Relaxed surfaces of Ca3IrZn2 (Pnma)

Miller indices refer to the conventional cell with roughly a = 11.8 Å, b = 4.2 Å, c = 11.9 Å. A slab's termination, or an adsorbate's site, needn't be the most stable one. Unless it was free, the lattice is the bulk crystal's, which may come from another functional.

A (101) slab (24 Ca, 8 Ir and 16 Zn atoms), relaxed in PBEsol:
48
Lattice="4.2084 0 0 0 16.7905 0 0 0 31.5566" pbc="T T F"
Ca 1.052 11.902 7.593
Ca 3.156 15.2 8.075
Ca 1.052 7.876 9.038
Zn 3.156 1.316 9.249
Zn 3.156 10.155 9.165
Ir 3.156 12.642 9.383
Zn 1.052 13.962 9.795
Ca 1.052 3.624 10.107
Zn 3.156 5.963 10.173
Ca 1.052 0.05 11.118
Ca 1.052 11.244 11.112
Ir 1.052 6.296 11.472
Ir 3.156 2.06 11.576
Ca 3.156 8.26 12.124
Ca 3.156 13.917 12.132
Zn 1.052 2.446 12.902
Ca 3.156 4.71 12.892
Zn 3.156 11.196 13.415
Ir 1.052 12.536 13.775
Zn 1.052 6.815 13.938
Zn 1.052 15.002 14.18
Ca 3.156 0.644 14.258
Ca 1.052 9.903 15.197
Ca 3.156 13.16 15.676
Ca 1.052 3.63 15.881
Ca 3.156 6.887 16.359
Ca 1.052 16.147 17.299
Zn 3.156 1.788 17.377
Zn 3.156 9.976 17.619
Ir 3.156 4.254 17.782
Zn 1.052 5.594 18.141
Ca 1.052 12.08 18.665
Zn 3.156 14.345 18.655
Ca 1.052 2.874 19.425
Ca 1.052 8.531 19.432
Ir 1.052 14.73 19.98
Ir 3.156 10.495 20.085
Ca 3.156 5.547 20.444
Ca 3.156 16.74 20.439
Zn 1.052 10.828 21.383
Ca 3.156 13.166 21.449
Zn 3.156 2.828 21.761
Ir 1.052 4.148 22.174
Zn 1.052 15.474 22.308
Zn 1.052 6.635 22.392
Ca 3.156 8.915 22.518
Ca 1.052 1.59 23.481
Ca 3.156 4.888 23.964

A (201) slab (24 Ca, 8 Ir and 16 Zn atoms), relaxed in PBEsol with the first 29 atoms held:
48
Lattice="4.2084 0 0 0 26.5348 0 0 0 30.1261" pbc="T T F"
Ca 3.156 1.058 12.026
Zn 1.052 15.143 12.03
Ca 3.156 5.392 12.065
Ca 1.052 12.157 12.327
Ca 3.156 8.994 12.416
Zn 3.156 19.502 12.822
Zn 1.052 7.033 13.714
Ca 1.052 17.541 14.121
Ca 3.156 14.378 14.209
Ca 1.052 3.426 14.545
Zn 3.156 11.392 14.507
Ca 1.052 21.143 14.471
Ca 1.052 25.477 14.51
Zn 3.156 23.347 15.164
Zn 3.156 1.212 15.338
Ir 1.052 12.536 15.285
Ir 3.156 19.178 15.302
Ca 1.052 9.592 15.821
Ca 3.156 6.336 16.028
Zn 1.052 14.716 16.511
Ir 1.052 23.285 16.546
Ir 3.156 3.392 16.563
Zn 1.052 19.116 16.684
Zn 1.052 4.536 17.342
Ca 3.156 12.501 17.304
Ca 3.156 16.986 17.338
Ca 3.156 21.32 17.377
Ca 1.052 1.55 17.639
Ca 3.156 24.922 17.728
Zn 3.156 3.436 7.51
Ca 1.052 1.519 8.841
Ca 1.052 5.211 9.098
Ca 1.052 13.965 9.247
Ca 1.052 9.582 9.348
Ir 3.156 3.126 9.919
Zn 3.156 7.429 9.852
Zn 3.156 11.781 10.144
Ca 3.156 16.92 10.855
Ir 1.052 7.337 11.191
Ir 3.156 14.058 11.168
Zn 1.052 3.167 11.335
Zn 1.052 23.155 19.003
Ca 3.156 3.86 19.542
Zn 3.156 0.856 19.841
Ir 1.052 1.962 20.745
Ca 1.052 25.611 20.947
Zn 1.052 4.091 21.91
Ca 3.156 1.836 22.665

A (100) slab (12 Ca, 4 Ir and 8 Zn atoms), relaxed in PBEsol:
24
Lattice="4.2084 0 0 0 11.8628 0 0 0 28.0571" pbc="T T F"
Zn 3.156 5.608 7.364
Ca 1.052 3.286 7.789
Ir 3.156 4.322 9.42
Ca 1.052 6.56 9.567
Ca 3.156 1.629 10.617
Zn 1.052 3.755 10.725
Zn 3.156 8.204 11.262
Ca 1.052 10.382 11.816
Ca 3.156 5.378 12.29
Ir 1.052 7.518 12.401
Zn 3.156 0.173 13.557
Ca 1.052 2.499 13.786
Ca 3.156 8.43 14.271
Zn 1.052 6.105 14.5
Ir 3.156 1.586 15.656
Ca 1.052 11.309 15.767
Ca 3.156 4.451 16.241
Zn 1.052 2.272 16.795
Zn 3.156 9.686 17.332
Ca 1.052 7.56 17.44
Ca 3.156 0.629 18.49
Ir 1.052 10.253 18.637
Ca 3.156 9.217 20.268
Zn 1.052 11.54 20.693

A (102) slab (24 Ca, 8 Ir and 16 Zn atoms), relaxed in PBEsol:
48
Lattice="4.2084 0 0 0 26.5612 0 0 0 25.4602" pbc="T T F"
Ca 3.156 22.673 7.697
Zn 3.156 14.72 8.098
Ca 3.156 6.727 8.604
Zn 3.156 9.889 8.683
Ca 1.052 12.402 8.786
Ca 3.156 26.511 8.781
Ca 1.052 3.412 9.081
Ir 1.052 15.332 9.33
Ca 3.156 17.399 9.261
Zn 1.052 24.324 9.372
Ir 1.052 21.855 9.505
Zn 3.156 20.475 9.571
Ir 3.156 4.663 10.631
Zn 1.052 6.054 10.581
Ir 3.156 11.327 10.652
Ca 1.052 9.263 10.853
Zn 3.156 2.166 11.042
Ca 3.156 14.266 11.063
Ca 3.156 22.992 11.206
Zn 1.052 16.579 11.464
Ca 1.052 19.814 11.707
Zn 1.052 12.112 11.79
Ca 1.052 26.417 11.844
Ca 1.052 3.868 12.666
Ca 3.156 6.763 12.795
Ca 3.156 10.776 13.616
Zn 3.156 25.081 13.67
Ca 3.156 17.379 13.753
Zn 3.156 20.614 13.996
Ca 1.052 14.201 14.254
Zn 1.052 8.465 14.418
Ca 1.052 22.927 14.397
Ca 3.156 1.368 14.608
Ir 1.052 5.968 14.829
Ir 1.052 25.865 14.808
Zn 3.156 4.577 14.879
Zn 1.052 16.717 15.889
Ir 3.156 15.338 15.955
Zn 3.156 12.869 16.088
Ir 3.156 21.86 16.131
Ca 1.052 19.794 16.199
Ca 3.156 7.219 16.38
Ca 1.052 10.682 16.679
Ca 3.156 24.791 16.675
Zn 1.052 0.742 16.777
Ca 1.052 3.904 16.857
Zn 1.052 22.473 17.363
Ca 1.052 14.52 17.763
